Relaxed structures: GaAs0.25Sb0.75/In0.625Ga0.375As on InP(001)

Each layer is strained to the substrate's lattice, and an alloy is one quasirandom cell.

A superlattice of the two layers (As30Ga31In17Sb18), relaxed in r2SCAN:
96
Lattice="8.3226 0 0 0 8.3226 0 0 0 36.1748" pbc="T T T"
Ga 0.097 0.003 0.809
Ga 4.14 4.134 0.816
Ga 0.018 4.168 0.754
Ga 4.058 0.027 0.894
As 2.046 0.022 2.332
Sb 6.269 0.012 2.316
Sb 6.267 4.144 2.321
Sb 2.053 4.157 2.355
Ga 1.989 1.993 3.835
Ga 6.246 6.242 3.848
Ga 2.07 6.352 3.78
Ga 6.352 2.074 3.902
As 0.022 2.06 5.336
Sb 4.157 2.063 5.324
Sb 0.013 6.255 5.384
Sb 4.143 6.262 5.376
Ga 0 0.117 6.835
Ga 0.016 4.038 6.815
Ga 4.167 0.031 6.923
Ga 4.15 4.133 6.895
Sb 2.062 0.058 8.43
Sb 6.266 0.06 8.435
Sb 2.062 4.098 8.434
Sb 6.263 4.107 8.434
Ga 2.066 6.242 9.887
Ga 6.265 6.259 9.914
Ga 2.079 2.075 10.087
Ga 6.245 2.067 10.103
As 0.015 2.054 11.47
As 4.147 2.06 11.455
Sb 0.018 6.265 11.469
Sb 4.15 6.259 11.45
Ga 4.163 4.045 12.875
Ga 0.002 4.059 12.865
Ga 0.08 0.1 12.979
Ga 4.076 0.116 12.963
As 2.084 0.077 14.43
Sb 2.074 4.12 14.416
Sb 6.254 4.096 14.43
Sb 6.233 0.061 14.46
Ga 2.104 6.348 15.803
Ga 6.214 6.23 15.913
Ga 2.02 2.012 15.976
Ga 6.33 2.088 16.093
As 0.045 2.055 17.437
Sb 0.03 6.266 17.367
Sb 4.141 2.118 17.524
Sb 4.126 6.196 17.464
In 0.013 0.061 19.121
In 0.043 4.097 19.068
Ga 4.123 4.166 19.115
In 4.153 8.304 19.234
As 6.15 4.156 20.502
As 2.179 4.153 20.601
As 6.278 0.008 20.71
As 2.05 0.005 20.753
In 6.203 2.145 22.182
In 2.1 6.194 22.242
In 6.226 6.179 22.167
In 2.123 2.125 22.258
As 8.292 2.198 23.734
As 8.292 6.124 23.744
As 4.197 2.083 23.846
As 4.197 6.238 23.817
In 8.273 0.002 25.176
Ga 4.196 4.167 25.175
Ga 8.276 4.158 25.182
Ga 4.207 8.316 25.186
As 2.078 4.161 26.436
As 2.186 8.321 26.543
As 6.23 4.161 26.608
As 6.132 8.321 26.718
In 2.117 2.121 28.042
Ga 6.198 2.118 28.036
In 2.116 6.2 28.041
Ga 6.199 6.202 28.033
As 8.216 2.087 29.423
As 8.215 6.234 29.416
As 4.263 2.196 29.548
As 4.264 6.126 29.543
Ga 4.224 4.162 31.02
In 8.269 4.165 31
In 4.203 8.321 30.978
In 8.272 8.318 30.974
As 2.18 4.169 32.393
As 6.149 4.169 32.546
As 2.078 8.314 32.474
As 6.237 8.315 32.582
In 2.1 2.103 33.995
In 2.116 6.219 34.023
In 6.222 2.078 34.114
In 6.209 6.246 34.14
As 0.042 2.08 35.611
As 0.042 6.249 35.613
As 4.116 2.062 35.656
As 4.118 6.258 35.709
